Relaxed structures from a DFT study of interstitial F next to interstitial F in Ge (Fd-3m); at the measured lattice

They can include metastable forms, forms that only their symmetry keeps from distorting, and reference structures, such as a clean host or a free molecule. Many lattices were held, and may come from another functional. Learned potentials proposed many of the starting structures, and made any amorphous part.

A supercell with the defect (2 F and 216 Ge atoms), relaxed in r2SCAN:
218
Lattice="-16.9712 0.0001 0 -0.0001 16.9732 0 0 0 -16.9735" pbc="T T T"
Ge -16.255 0.72 -16.26
Ge -4.95 0.705 -16.266
Ge -10.56 0.754 -16.254
Ge -13.435 3.541 -16.262
Ge -7.793 3.522 -16.259
Ge -2.128 3.526 -16.263
Ge -16.28 6.349 -16.262
Ge -5.038 6.276 -16.251
Ge -10.609 6.365 -16.266
Ge -2.351 8.964 -16.272
Ge -13.422 9.202 -16.282
Ge -7.788 9.187 -16.263
Ge -10.594 12.032 -16.26
Ge -4.966 12.007 -16.262
Ge -7.773 14.852 -16.262
Ge -2.114 14.865 -16.282
Ge -13.28 15.007 -16.216
Ge -15.936 12.351 -16.123
F -0.484 10.829 -16.047
Ge -6.361 2.12 -14.851
Ge -9.194 4.954 -14.851
Ge -12.023 7.782 -14.857
Ge -0.745 7.758 -14.869
Ge -3.557 10.571 -14.869
Ge -3.533 16.264 -14.857
Ge -12.01 2.139 -14.847
Ge -0.704 2.126 -14.845
Ge -14.855 4.948 -14.847
Ge -3.544 4.936 -14.848
Ge -6.379 7.771 -14.848
Ge -14.771 10.633 -14.831
Ge -9.189 10.612 -14.845
Ge -6.367 13.432 -14.847
Ge -11.976 13.467 -14.834
Ge -0.682 13.516 -14.831
Ge -14.82 16.312 -14.834
Ge -9.175 16.277 -14.847
Ge -16.28 9.216 -13.491
Ge -2.099 12.007 -13.491
Ge -13.42 0.738 -13.412
Ge -7.765 0.708 -13.427
Ge -2.119 0.703 -13.436
Ge -16.266 3.537 -13.424
Ge -10.606 3.55 -13.428
Ge -4.952 3.525 -13.427
Ge -2.126 6.348 -13.427
Ge -13.445 6.373 -13.441
Ge -7.79 6.363 -13.427
Ge -10.611 9.196 -13.436
Ge -4.967 9.189 -13.427
Ge -13.386 12.048 -13.408
Ge -7.778 12.021 -13.424
Ge -4.942 14.842 -13.441
Ge -16.239 14.902 -13.408
Ge -10.576 14.867 -13.412
Ge -14.871 7.801 -12.055
Ge -3.515 13.416 -12.055
Ge -14.845 2.138 -12.004
Ge -9.188 2.127 -12.024
Ge -3.534 2.113 -12.019
Ge -6.366 4.949 -12.023
Ge -0.713 4.942 -12.009
Ge -12.027 4.965 -12.022
Ge -9.201 7.782 -12.019
Ge -3.539 7.776 -12.025
Ge -11.999 10.616 -12.004
Ge -6.372 10.603 -12.009
Ge -0.702 10.613 -12.044
Ge -9.177 13.442 -12.004
Ge -14.836 13.451 -12.016
Ge -12.01 16.277 -12.012
Ge -6.35 16.261 -12.022
Ge -0.699 16.288 -12.004
Ge -16.258 0.716 -10.59
Ge -10.598 0.716 -10.599
Ge -4.944 0.697 -10.603
Ge -7.779 3.536 -10.606
Ge -2.124 3.523 -10.599
Ge -13.435 3.553 -10.597
Ge -16.266 6.378 -10.619
Ge -10.617 6.371 -10.603
Ge -4.954 6.361 -10.608
Ge -13.45 9.199 -10.621
Ge -7.792 9.191 -10.598
Ge -2.118 9.198 -10.624
Ge -16.263 12.024 -10.62
Ge -10.598 12.029 -10.59
Ge -4.937 12.02 -10.619
Ge -2.117 14.837 -10.621
Ge -13.428 14.859 -10.597
Ge -7.762 14.852 -10.597
Ge -12.018 2.131 -9.192
Ge -6.363 2.117 -9.198
Ge -0.708 2.117 -9.182
Ge -3.54 4.945 -9.198
Ge -14.853 4.972 -9.195
Ge -9.198 4.952 -9.198
Ge -12.037 7.788 -9.201
Ge -6.37 7.775 -9.197
Ge -0.708 7.787 -9.201
Ge -14.854 10.614 -9.197
Ge -9.197 10.607 -9.182
Ge -3.528 10.607 -9.201
Ge -12.019 13.441 -9.181
Ge -6.343 13.434 -9.195
Ge -0.702 13.433 -9.197
Ge -14.846 16.268 -9.182
Ge -9.183 16.269 -9.192
Ge -3.527 16.25 -9.201
Ge -13.431 0.713 -7.776
Ge -7.774 0.706 -7.775
Ge -2.119 0.686 -7.778
Ge -16.263 3.541 -7.792
Ge -10.609 3.541 -7.775
Ge -4.953 3.527 -7.782
Ge -13.444 6.381 -7.772
Ge -7.788 6.362 -7.782
Ge -2.125 6.363 -7.792
Ge -16.27 9.198 -7.776
Ge -10.628 9.197 -7.778
Ge -4.952 9.19 -7.792
Ge -13.444 12.024 -7.772
Ge -7.774 12.024 -7.792
Ge -2.118 12.017 -7.776
Ge -16.263 14.844 -7.772
Ge -4.934 14.843 -7.772
Ge -10.601 14.856 -7.776
Ge -14.847 2.135 -6.375
Ge -9.192 2.122 -6.368
Ge -3.537 2.105 -6.376
Ge -6.373 4.942 -6.375
Ge -0.713 4.942 -6.383
Ge -12.027 4.961 -6.371
Ge -14.854 7.794 -6.352
Ge -9.209 7.779 -6.376
Ge -3.543 7.772 -6.377
Ge -12.034 10.611 -6.354
Ge -6.373 10.602 -6.383
Ge -0.708 10.607 -6.354
Ge -9.18 13.44 -6.375
Ge -3.522 13.433 -6.352
Ge -12.017 16.27 -6.366
Ge -6.354 16.26 -6.371
Ge -0.705 16.253 -6.354
Ge -14.854 13.433 -6.35
Ge -16.259 0.715 -4.965
Ge -10.606 0.709 -4.95
Ge -4.945 0.693 -4.952
Ge -13.438 3.545 -4.955
Ge -2.126 3.52 -4.969
Ge -16.272 6.343 -4.97
Ge -10.622 6.37 -4.952
Ge -4.961 6.354 -4.962
Ge -7.794 9.189 -4.969
Ge -2.135 9.181 -4.957
Ge -10.599 12.028 -4.965
Ge -4.972 12.015 -4.97
Ge -7.77 14.85 -4.955
Ge -7.783 3.531 -4.95
Ge -13.457 9.215 -4.918
Ge -16.269 12.018 -4.929
Ge -2.101 14.831 -4.918
Ge -13.432 14.855 -4.949
Ge -0.705 2.121 -3.55
Ge -3.551 4.92 -3.562
Ge -0.732 7.73 -3.565
Ge -6.395 7.764 -3.561
Ge -3.586 10.583 -3.565
Ge -12.019 2.133 -3.546
Ge -6.365 2.108 -3.546
Ge -9.206 4.95 -3.546
Ge -14.852 4.954 -3.538
Ge -12.029 7.789 -3.533
Ge -14.872 10.625 -3.483
Ge -9.193 10.61 -3.55
Ge -12.004 13.442 -3.546
Ge -6.361 13.435 -3.537
Ge -0.692 13.415 -3.483
Ge -14.845 16.283 -3.546
Ge -9.182 16.268 -3.546
Ge -3.526 16.258 -3.533
Ge -13.427 0.722 -2.126
Ge -7.777 0.704 -2.122
Ge -2.116 0.709 -2.126
Ge -16.267 3.532 -2.129
Ge -10.611 3.538 -2.122
Ge -4.961 3.519 -2.127
Ge -2.151 6.319 -2.14
Ge -13.438 6.367 -2.117
Ge -7.796 6.354 -2.127
Ge -16.289 9.116 -2.143
Ge -10.605 9.199 -2.126
Ge -4.996 9.164 -2.14
Ge -7.783 12.019 -2.129
Ge -2.201 11.997 -2.143
Ge -13.414 12.061 -2.104
Ge -4.948 14.849 -2.117
Ge -16.226 14.873 -2.105
Ge -10.592 14.86 -2.126
Ge -1.036 10.279 -0.851
F -16.49 11.805 -0.928
Ge -3.691 7.624 -0.757
Ge -14.843 2.132 -0.71
Ge -9.178 2.136 -0.715
Ge -3.536 2.116 -0.711
Ge -6.411 4.903 -0.719
Ge -0.716 4.938 -0.713
Ge -12.021 4.953 -0.707
Ge -14.858 7.766 -0.692
Ge -9.198 7.779 -0.711
Ge -12.005 10.625 -0.711
Ge -6.377 10.599 -0.713
Ge -9.183 13.444 -0.71
Ge -3.549 13.429 -0.692
Ge -14.62 13.667 -0.701
Ge -6.362 16.266 -0.708
Ge -0.691 16.282 -0.712
Ge -11.933 16.355 -0.723
